Relaxed structures: I41/amd Sn(110) on Pm-3m Sr3SnO(110)

11 cells of Sn(110) on 4 of Sr3SnO(110), with [1-1-2] along [001]; the film is strained by +4.8% and −1.7% in the plane and −0.9% along its normal. The learned potential PET-MAD placed the film on the substrate, for up to three pairs of terminations. DFT then relaxed up to 6 Å on each side of the interface, with the rest of the substrate held and the rest of the film rigid, and the same atoms of each slab alone.

The interface (O16Sn82Sr48), relaxed in r2SCAN+rVV10:
146
Lattice="-10.2621 0 0 -5.1311 -14.5128 0 0 0 40.32" pbc="T T F"
Sr -12.83 -12.286 7.286
Sr -7.699 -12.286 7.286
Sr -7.699 -5.029 7.286
Sr -2.568 -5.029 7.286
Sr -10.264 -7.39 8.626
Sr -5.133 -7.39 8.626
Sr -10.264 -0.134 8.626
Sr -5.133 -0.134 8.626
O -12.831 -14.281 8.704
O -7.7 -14.281 8.704
O -7.7 -7.024 8.704
O -2.569 -7.024 8.704
Sn -10.263 -10.995 8.822
Sn -5.132 -10.995 8.822
Sn -10.263 -3.739 8.822
Sn -5.132 -3.739 8.822
Sr -12.827 -9.186 10.302
Sr -7.696 -9.186 10.302
Sr -7.696 -1.929 10.302
Sr -2.565 -1.929 10.302
Sr -12.829 -12.836 10.699
Sr -7.697 -12.836 10.699
Sr -7.697 -5.579 10.699
Sr -2.566 -5.579 10.699
Sn -10.263 -7.313 12.338
Sn -5.132 -7.313 12.338
Sn -10.263 -0.057 12.338
Sn -5.132 -0.057 12.338
O -12.83 -10.892 12.353
O -7.699 -10.892 12.353
Sr -10.263 -10.843 12.357
Sr -5.132 -10.843 12.357
Sr -10.263 -3.587 12.357
O -7.699 -3.636 12.353
Sr -5.132 -3.587 12.357
O -2.568 -3.636 12.353
Sr -12.828 -12.699 14.153
Sr -7.697 -12.699 14.153
Sr -12.828 -9.07 14.153
Sr -7.697 -9.07 14.153
Sr -7.697 -5.442 14.153
Sr -2.566 -5.442 14.153
Sr -7.697 -1.814 14.153
Sr -2.566 -1.814 14.153
Sr -10.259 -14.502 15.919
Sr -5.137 -14.477 15.946
Sn -10.254 -10.947 15.923
Sn -5.128 -10.94 15.928
O -7.698 -7.255 15.916
O -2.565 -7.254 15.912
Sr -10.259 -7.189 15.92
Sr -5.133 -7.249 15.901
Sn -10.273 -3.655 15.945
Sn -5.13 -3.681 15.94
O -7.698 -0.004 15.934
O -2.567 -0.001 15.938
Sr -12.765 -9.227 17.62
Sr -7.691 -1.977 17.647
Sr -7.736 -9.213 17.662
Sr -2.586 -1.944 17.707
Sr -12.773 -12.784 17.945
Sr -7.733 -12.771 17.955
Sr -7.651 -5.52 17.965
Sr -2.621 -5.508 17.953
Sn -5.13 -7.533 19.227
Sn -10.249 -7.469 19.275
Sn -5.148 -0.202 19.335
O -12.791 -10.778 19.436
Sn -10.307 -0.172 19.404
O -7.674 -10.783 19.457
O -7.718 -3.512 19.467
O -2.576 -3.505 19.496
Sr -5.092 -11.113 19.586
Sr -10.281 -3.918 19.704
Sr -10.244 -11.099 19.831
Sr -5.145 -3.767 19.876
Sr -12.908 -8.931 21.163
Sr -7.876 -1.655 21.171
Sr -7.541 -9.092 21.317
Sr -2.469 -1.764 21.395
Sn -5.169 -6.571 21.891
Sn -10.602 -14.007 22.123
Sn -5.456 -13.61 22.145
Sn -10.425 -6.789 22.064
Sn -2.7 -5.11 22.767
Sn -8.192 -12.486 22.851
Sn -4.682 -10.88 22.892
Sn -7.753 -5.81 23.04
Sn -10.293 -9.91 23.103
Sn -9.852 -3.548 23.06
Sn -5.335 -2.494 23.182
Sn -3.874 -7.173 24.657
Sn -12.752 -10 24.76
Sn -7.805 -1.999 24.828
Sn -14.718 -14.061 24.95
Sn -8.338 -8.507 24.897
Sn -3.683 -0.665 24.882
Sn -10.494 -12.42 25.026
Sn -6.566 -11.034 25.02
Sn -1.807 -3.172 25.017
Sn -10.126 -5.825 25.2
Sn -5.819 -4.819 25.161
Sn -7.014 -13.523 26.834
Sn -13.168 -12.276 26.834
Sn -10.88 -8.418 26.913
Sn -2.452 -5.594 26.921
Sn -8.453 -4.124 26.939
Sn -6.231 -0.409 26.887
Sn -4.873 -9.511 27.035
Sn -6.686 -7.074 27.048
Sn -10.447 -1.689 27.041
Sn -9.031 -10.889 27.089
Sn -4.37 -2.967 27.057
Sn -9.306 -14.096 29.089
Sn -5.108 -12.777 29.089
Sn -11.172 -11.457 29.089
Sn -6.974 -10.138 29.089
Sn -13.038 -8.819 29.089
Sn -8.84 -7.499 29.089
Sn -4.642 -6.18 29.089
Sn -10.706 -4.861 29.089
Sn -6.508 -3.541 29.089
Sn -2.309 -2.222 29.089
Sn -8.373 -0.902 29.089
Sn -12.339 -13.433 31.138
Sn -8.14 -12.113 31.138
Sn -3.942 -10.794 31.138
Sn -10.006 -9.475 31.138
Sn -5.808 -8.155 31.138
Sn -11.872 -6.836 31.138
Sn -7.674 -5.517 31.138
Sn -3.476 -4.197 31.138
Sn -9.54 -2.878 31.138
Sn -5.342 -1.559 31.138
Sn -1.144 -0.239 31.138
Sn -14.44 -14.095 33.129
Sn -10.242 -12.775 33.129
Sn -6.044 -11.456 33.129
Sn -12.107 -10.136 33.129
Sn -7.909 -8.817 33.129
Sn -3.711 -7.498 33.129
Sn -9.775 -6.178 33.129
Sn -5.577 -4.859 33.129
Sn -1.379 -3.54 33.129
Sn -7.443 -2.22 33.129
Sn -3.245 -0.901 33.129

The strained slab of I41/amd Sn(110) alone (Sn66), relaxed in r2SCAN+rVV10:
66
Lattice="-10.2621 0 0 -5.1311 -14.5128 0 0 0 24" pbc="T T F"
Sn -9.549 -8.002 6.618
Sn -10.362 -12.785 6.727
Sn -15.025 -14.105 6.752
Sn -8.148 -5.171 6.834
Sn -3.788 -3.599 6.89
Sn -5.269 -6.177 6.989
Sn -11.993 -6.257 7.071
Sn -9.717 -2.6 7.179
Sn -5.479 -1.174 7.264
Sn -7.424 -13.11 7.673
Sn -13.341 -11.64 7.891
Sn -11.57 -9.169 8.577
Sn -5.95 -10.775 8.794
Sn -1.645 -3.405 8.997
Sn -7.61 -2.072 9.093
Sn -8.001 -8.561 9.168
Sn -3.611 -7.307 9.248
Sn -9.787 -5.884 9.177
Sn -5.842 -4.488 9.304
Sn -3.429 -0.836 9.357
Sn -10.679 -12.384 9.594
Sn -14.891 -13.968 9.675
Sn -7.275 -12.962 10.984
Sn -13.316 -11.859 11.103
Sn -9.093 -10.457 11.217
Sn -4.861 -9.285 11.175
Sn -11.005 -7.86 11.238
Sn -6.766 -6.688 11.212
Sn -2.568 -5.324 11.218
Sn -6.287 -0.302 11.161
Sn -8.589 -4.097 11.341
Sn -10.448 -1.755 11.338
Sn -4.426 -2.825 11.367
Sn -9.349 -13.873 13.339
Sn -5.151 -12.554 13.339
Sn -11.215 -11.234 13.339
Sn -7.017 -9.915 13.339
Sn -13.081 -8.596 13.339
Sn -8.883 -7.276 13.339
Sn -4.685 -5.957 13.339
Sn -10.749 -4.638 13.339
Sn -6.551 -3.318 13.339
Sn -2.353 -1.999 13.339
Sn -8.416 -0.68 13.339
Sn -12.382 -13.21 15.389
Sn -8.184 -11.891 15.389
Sn -3.985 -10.571 15.389
Sn -10.049 -9.252 15.389
Sn -5.851 -7.933 15.389
Sn -11.915 -6.613 15.389
Sn -7.717 -5.294 15.389
Sn -3.519 -3.974 15.389
Sn -9.583 -2.655 15.389
Sn -5.385 -1.336 15.389
Sn -1.187 -0.017 15.389
Sn -14.483 -13.872 17.379
Sn -10.285 -12.552 17.379
Sn -6.087 -11.233 17.379
Sn -12.151 -9.914 17.379
Sn -7.952 -8.594 17.379
Sn -3.754 -7.275 17.379
Sn -9.818 -5.956 17.379
Sn -5.62 -4.636 17.379
Sn -1.422 -3.317 17.379
Sn -7.486 -1.997 17.379
Sn -3.288 -0.678 17.379
